Relaxed point defects in InKO2 (R-3m)

Each is one defect in a periodic cell, named by the atoms that it adds and removes. Nearby atoms may have rearranged, and its site needn't be the most stable one. Unless it was free, the lattice is the bulk crystal's, which may come from another functional.

One O vacancy (In16K16O31, charge +2), relaxed in r2SCAN:
63
Lattice="6.6197 -3.8219 -6.1041 0 7.6438 -6.1041 6.6197 3.8219 6.1041" pbc="T T T"
O 6.62 -1.901 -7.222
O 5.016 0.994 -7.23
O 8.224 0.995 -7.23
O 3.367 3.849 -7.23
O 9.873 3.85 -7.23
O 4.972 6.629 -7.23
O 8.269 6.629 -7.23
O 1.665 6.686 -7.223
O 11.577 6.686 -7.223
In 6.62 1.745 -5.984
In 4.819 4.864 -5.986
In 8.42 4.863 -5.986
O 5.047 2.917 -5.075
O 8.192 2.917 -5.075
O 6.619 5.64 -5.077
O 6.62 -0.058 -4.908
O 3.258 5.767 -4.909
O 9.981 5.767 -4.909
K 6.62 -1.896 -3.087
K 1.667 6.684 -3.087
K 11.572 6.684 -3.089
K 4.932 0.957 -3.033
K 8.308 0.957 -3.032
K 3.292 3.797 -3.033
K 6.62 3.824 -3.026
K 9.948 3.797 -3.033
K 4.981 6.72 -3.033
K 8.259 6.72 -3.033
O 6.621 1.902 -1.153
O 4.956 4.786 -1.154
O 8.285 4.786 -1.153
O 3.306 1.911 -1.137
O 9.935 1.911 -1.136
O 6.62 7.651 -1.136
In 0.001 0.001 -0.001
In 3.29 0.026 -0.001
In 6.62 0.009 -0.029
In 9.95 0.025 -0.001
In 1.664 2.84 -0.001
In 11.576 2.841 0
In 4.968 2.871 -0.013
In 8.272 2.871 -0.013
In 3.316 5.732 -0.029
In 6.62 5.731 -0.012
In 9.924 5.732 -0.028
In 4.995 8.608 -0.001
In 8.246 8.609 -0.001
O 4.97 0.934 1.101
O 8.27 0.934 1.101
O 1.65 0.956 1.148
O 11.59 0.955 1.147
O 3.29 3.842 1.1
O 6.62 3.825 1.103
O 9.949 3.842 1.101
O 4.941 6.7 1.101
O 8.298 6.7 1.101
O 6.62 9.563 1.147
K 3.339 1.931 3.03
K 6.62 1.931 3.035
K 9.901 1.93 3.03
K 4.979 4.772 3.034
K 8.26 4.772 3.034
K 6.62 7.612 3.03

One In vacancy (In15K16O32, charge -3), relaxed in r2SCAN:
63
Lattice="6.6197 -3.8219 -6.1041 0 7.6438 -6.1041 6.6197 3.8219 6.1041" pbc="T T T"
O 6.623 -1.684 -7.324
O 1.858 6.571 -7.324
O 11.389 6.571 -7.323
O 4.954 0.984 -7.23
O 8.289 0.984 -7.231
O 3.333 3.794 -7.231
O 6.622 3.82 -7.24
O 9.911 3.794 -7.23
O 5.002 6.681 -7.232
O 8.244 6.682 -7.23
In 6.622 1.9 -6.112
In 4.959 4.781 -6.112
In 8.285 4.78 -6.112
O 4.978 2.871 -4.952
O 8.264 2.872 -4.951
O 6.622 5.719 -4.952
O 6.622 0.035 -4.934
O 3.343 5.714 -4.935
O 9.9 5.713 -4.935
K 6.622 -1.993 -3.188
K 1.591 6.724 -3.185
K 11.652 6.722 -3.184
K 3.314 -1.913 -3.056
K 4.946 0.915 -3.056
K 8.298 0.916 -3.055
K 3.268 3.82 -3.056
K 6.621 3.821 -3.055
K 9.975 3.819 -3.054
K 4.945 6.726 -3.056
K 8.299 6.725 -3.056
K 1.592 0.916 -2.928
K 6.623 9.63 -2.928
O 3.345 1.927 -1.177
O 6.622 1.922 -1.159
O 9.9 1.926 -1.176
O 4.977 4.77 -1.159
O 8.266 4.77 -1.159
O 6.622 7.605 -1.178
In 3.234 -0.001 -0.005
In 6.621 -0.001 -0.003
In 10.011 -0.003 -0.005
In 1.618 2.797 -0.004
In 11.627 2.795 -0.005
In 4.958 2.861 0.001
In 8.284 2.861 0.001
In 3.311 5.731 -0.002
In 6.622 5.741 0.002
In 9.931 5.731 -0.002
In 5.008 8.666 -0.004
In 8.237 8.666 -0.004
O 4.998 0.96 1.12
O 8.243 0.96 1.12
O 3.332 3.846 1.12
O 6.621 3.821 1.13
O 9.912 3.845 1.12
O 4.954 6.656 1.12
O 8.288 6.656 1.121
O 1.856 1.069 1.211
O 11.388 1.067 1.211
O 6.622 9.324 1.212
K 3.312 1.91 3.049
K 6.622 7.643 3.048
K 5.034 4.737 3.177

One interstitial O atom (In16K16O33, charge -2), loosely relaxed in r2SCAN:
65
Lattice="6.6197 -3.8219 -6.1041 0 7.6438 -6.1041 6.6197 3.8219 6.1041" pbc="T T T"
K 9.707 5.61 -9.124
O 4.966 6.6 -7.355
O 4.965 0.957 -7.268
O 8.205 0.997 -7.345
O 3.309 3.819 -7.269
O 6.62 3.819 -7.27
O 6.62 -1.886 -7.22
O 9.909 3.809 -7.217
O 1.677 6.676 -7.22
O 8.252 6.676 -7.217
O 11.586 6.691 -7.083
In 4.965 -0.939 -6.092
In 8.254 -0.938 -6.142
In 6.616 1.913 -6.12
In 1.668 4.769 -6.09
In 4.964 4.774 -6.123
In 8.26 4.767 -6.089
In 11.585 4.786 -6.106
In 9.936 7.64 -6.107
In 13.234 7.64 -6.107
O 9.646 0.166 -5.062
O 4.962 8.264 -5.078
O 6.575 0.027 -4.968
O 4.963 2.868 -4.99
O 8.228 2.89 -4.967
O 3.31 5.681 -4.97
O 6.617 5.68 -4.97
O 9.907 5.72 -4.944
K 6.634 -1.907 -3.092
K 9.934 3.802 -3.089
K 1.668 6.697 -3.091
K 8.261 6.696 -3.091
K 11.583 6.688 -3.061
K 8.29 0.947 -3.039
K 4.962 0.996 -3.004
K 11.582 1.183 -3.024
K 3.344 3.804 -3.004
K 6.581 3.804 -3.003
K 4.965 6.722 -3.043
K 6.843 9.426 -3.022
O 8.346 4.818 -1.244
O 3.328 1.925 -1.086
O 6.599 1.923 -1.085
O 9.929 1.935 -1.115
O 4.964 4.753 -1.084
O 6.641 7.631 -1.114
In 3.31 -0.026 -0.046
In 6.616 -0.027 -0.043
In 8.293 2.883 -0.04
In 3.288 5.743 -0.037
In 6.64 5.744 -0.04
In 9.93 5.734 -0.016
In 4.964 2.863 0.339
O 6.9 3.987 1.037
O 1.611 0.931 1.083
O 8.318 0.931 1.082
O 9.972 3.847 1.134
O 4.965 6.739 1.089
O 8.318 6.713 1.136
O 11.584 0.983 1.159
O 6.641 9.542 1.161
O 4.967 2.843 2.336
K 9.916 1.916 3.014
K 6.616 7.625 3.017
K 8.251 4.766 3.062

One interstitial In atom (In17K16O32, charge +3), relaxed in r2SCAN:
65
Lattice="6.6197 -3.8219 -6.1041 0 7.6438 -6.1041 6.6197 3.8219 6.1041" pbc="T T T"
K 9.343 5.394 -8.987
O 6.653 -1.873 -7.216
O 4.965 0.943 -7.239
O 3.3 3.826 -7.238
O 6.628 3.825 -7.239
O 9.913 3.773 -7.217
O 1.706 6.697 -7.215
O 8.224 6.697 -7.216
O 8.339 0.918 -7.136
O 4.965 6.76 -7.136
In 8.255 -0.971 -6.071
In 4.964 -0.934 -6.076
In 3.31 1.911 -6.084
In 6.617 1.911 -6.084
In 9.933 1.936 -6.071
In 1.674 4.766 -6.075
In 4.964 4.775 -6.084
In 8.255 4.766 -6.076
In 3.287 7.633 -6.07
In 6.643 7.633 -6.071
O 9.998 5.773 -5.114
O 4.963 2.866 -4.975
O 6.626 -0.01 -4.946
O 8.285 2.866 -4.947
O 3.304 5.743 -4.945
O 6.624 5.742 -4.947
K 3.459 -1.904 -3.056
K 6.469 -1.905 -3.057
K 4.963 0.947 -3.09
K 3.302 3.824 -3.089
K 6.624 3.823 -3.089
K 0.081 3.947 -3.055
K 9.846 3.946 -3.056
K 1.586 6.553 -3.056
K 8.34 6.553 -3.056
K 11.582 6.687 -3.086
K 1.656 0.956 -3.039
K 8.272 0.955 -3.04
K 4.964 6.685 -3.04
K 11.583 1.632 -2.882
K 7.206 9.216 -2.882
O 3.283 1.894 -1.128
O 6.644 1.894 -1.128
O 9.895 1.949 -1.112
O 4.964 4.806 -1.13
O 6.636 7.593 -1.111
O 8.21 4.739 -1.034
In 4.963 2.865 -0.371
In 9.893 0.02 -0.082
In 4.964 8.558 -0.083
In 8.292 2.85 0.033
In 6.615 5.756 0.033
O 11.585 0.876 0.988
O 6.551 9.595 0.989
O 1.624 0.938 1.097
O 8.305 0.938 1.099
O 4.964 6.724 1.098
O 9.922 3.812 1.157
O 8.261 6.687 1.157
O 4.965 1.1 1.267
O 3.437 3.75 1.266
O 6.493 3.749 1.266
In 4.964 2.865 2.383
O 4.965 2.864 4.448
In 6.656 3.842 6.022

One interstitial In atom (In17K16O32, charge +1), loosely relaxed in r2SCAN:
65
Lattice="6.6197 -3.8219 -6.1041 0 7.6438 -6.1041 6.6197 3.8219 6.1041" pbc="T T T"
K 5.067 2.925 -9.15
In 8.279 4.775 -8.399
O 6.603 -1.903 -7.287
O 4.97 0.982 -7.273
O 3.338 3.811 -7.273
O 1.656 6.668 -7.286
O 8.276 0.948 -7.216
O 4.961 6.691 -7.216
O 11.592 6.69 -7.214
O 6.702 3.868 -7.108
O 9.851 3.867 -7.105
O 8.277 6.591 -7.105
In 6.625 1.901 -6.095
In 9.926 1.901 -6.093
In 4.96 4.786 -6.095
In 11.59 4.785 -6.092
In 6.612 7.643 -6.093
In 9.941 7.642 -6.093
In 8.274 4.776 -5.628
O 6.603 0.031 -5.052
O 3.329 5.702 -5.051
O 4.976 2.872 -5
O 8.274 2.81 -4.851
O 6.573 5.76 -4.851
O 9.976 5.76 -4.85
K 6.047 -1.58 -3.279
K 1.655 6.019 -3.281
K 4.937 1.062 -3.074
K 11.615 1.062 -3.072
K 3.389 3.742 -3.074
K 13.161 3.742 -3.074
K 6.731 9.526 -3.073
K 9.823 9.526 -3.074
K 8.274 0.833 -3.047
K 6.603 3.811 -2.987
K 9.948 3.809 -2.988
K 4.861 6.747 -3.046
K 8.275 6.709 -2.988
O 3.329 1.919 -1.185
O 6.644 1.891 -1.168
O 9.908 1.889 -1.169
O 4.962 4.805 -1.168
O 6.592 7.633 -1.169
O 8.276 4.776 -1.119
In 4.984 2.875 -0.09
In 11.566 2.875 -0.09
In 8.274 8.578 -0.09
In 3.307 0.003 -0.04
In 1.656 2.86 -0.041
In 8.276 2.86 -0.016
In 6.615 5.735 -0.015
In 9.936 5.736 -0.015
O 1.657 0.958 0.984
O 8.277 0.944 1.106
O 5.003 0.954 1.054
O 11.549 0.954 1.054
O 6.599 3.809 1.116
O 9.951 3.809 1.115
O 3.327 3.853 1.053
O 4.956 6.694 1.106
O 8.274 6.713 1.115
O 6.6 9.525 1.055
K 3.893 2.247 2.826
K 8.275 4.777 3.023
In 6.627 3.825 6.066

K in place of one In atom (In15K17O32, charge -2), loosely relaxed in r2SCAN:
64
Lattice="6.6197 -3.8219 -6.1041 0 7.6438 -6.1041 6.6197 3.8219 6.1041" pbc="T T T"
O 6.624 -1.628 -7.324
O 1.899 6.553 -7.324
O 11.347 6.553 -7.324
O 4.953 1.001 -7.234
O 8.293 1.001 -7.233
O 3.341 3.791 -7.232
O 6.623 3.824 -7.247
O 9.904 3.792 -7.233
O 5.011 6.684 -7.234
O 8.235 6.684 -7.234
In 4.971 -0.952 -6.109
In 3.312 1.913 -6.107
In 6.622 1.913 -6.106
In 1.656 4.785 -6.106
In 4.968 4.782 -6.107
In 8.277 4.782 -6.107
O 4.976 2.876 -4.955
O 8.267 2.877 -4.954
O 6.622 5.725 -4.953
O 6.623 0.04 -4.938
O 3.343 5.719 -4.94
O 9.9 5.72 -4.94
K 3.313 -1.908 -3.054
K 6.623 -1.937 -3.123
K 4.954 0.933 -3.055
K 8.294 0.935 -3.054
K 0.004 3.828 -3.055
K 3.284 3.826 -3.053
K 6.623 3.826 -3.054
K 9.962 3.827 -3.054
K 1.633 6.707 -3.122
K 4.953 6.718 -3.055
K 8.291 6.718 -3.053
K 11.612 6.706 -3.123
K 1.635 0.946 -2.989
K 11.613 0.947 -2.986
K 6.623 9.588 -2.985
O 3.345 1.931 -1.168
O 6.623 1.924 -1.154
O 9.902 1.933 -1.168
O 4.977 4.775 -1.155
O 8.267 4.775 -1.155
O 6.622 7.611 -1.168
K 0.003 0.004 -0.005
In 3.31 0.003 -0.004
In 6.623 0.002 -0.003
In 9.934 0.002 -0.004
In 1.656 2.868 -0.002
In 4.968 2.87 -0.002
In 8.276 2.871 -0.003
In 3.313 5.736 -0.002
In 6.622 5.736 -0.002
In 4.968 8.606 -0.003
O 5.011 0.967 1.124
O 8.234 0.967 1.124
O 6.622 3.826 1.14
O 3.342 3.859 1.125
O 9.904 3.857 1.124
O 4.953 6.653 1.124
O 8.292 6.652 1.124
O 1.899 1.098 1.214
O 11.346 1.098 1.212
O 6.621 9.282 1.213
K 3.314 1.914 3.049

In in place of one K atom (In17K15O32, charge +2), loosely relaxed in r2SCAN:
64
Lattice="6.6197 -3.8219 -6.1041 0 7.6438 -6.1041 6.6197 3.8219 6.1041" pbc="T T T"
K 5.006 2.889 -9.121
K 8.233 2.889 -9.121
K 6.619 5.683 -9.121
O 6.62 -1.903 -7.247
O 1.663 6.681 -7.246
O 11.576 6.681 -7.246
O 4.971 1.022 -7.143
O 8.268 1.023 -7.142
O 3.373 3.79 -7.145
O 6.62 3.82 -7.072
O 9.867 3.791 -7.145
O 5.021 6.645 -7.144
O 8.219 6.645 -7.145
In 6.619 7.635 -6.101
In 6.618 1.915 -5.972
In 4.968 4.771 -5.974
In 8.271 4.772 -5.974
O 6.619 -0.027 -4.952
O 3.287 5.745 -4.952
O 9.951 5.745 -4.952
O 5.133 2.964 -4.632
O 8.106 2.964 -4.633
O 6.619 5.545 -4.637
K 4.896 0.836 -3.057
K 8.342 0.836 -3.057
K 0 3.822 -3.054
K 3.174 3.819 -3.057
In 6.62 3.821 -3.054
K 10.065 3.818 -3.058
K 4.896 6.806 -3.056
K 8.342 6.806 -3.057
O 6.62 2.108 -1.487
O 5.128 4.683 -1.478
O 8.117 4.686 -1.473
O 3.289 1.896 -1.158
O 9.951 1.895 -1.159
O 6.62 7.668 -1.16
In 4.973 2.868 -0.141
In 8.267 2.868 -0.141
In 6.62 5.724 -0.139
In 3.296 -0.002 -0.004
In 9.942 -0.003 -0.004
In 1.647 2.853 -0.004
In 11.592 2.854 -0.004
In 3.313 5.731 -0.004
In 9.924 5.728 -0.007
In 4.97 8.608 -0.003
In 8.269 8.609 -0.003
O 5.02 0.996 1.031
O 8.218 0.996 1.032
O 3.373 3.847 1.031
O 6.619 3.82 0.962
O 9.865 3.847 1.032
O 4.974 6.618 1.033
O 8.266 6.619 1.033
O 1.665 0.96 1.135
O 11.574 0.959 1.134
O 6.619 9.543 1.133
K 3.309 1.91 3.049
K 9.93 1.909 3.05
K 6.619 1.958 3.009
K 5.006 4.752 3.009
K 8.234 4.752 3.009
In 6.62 3.821 6.101
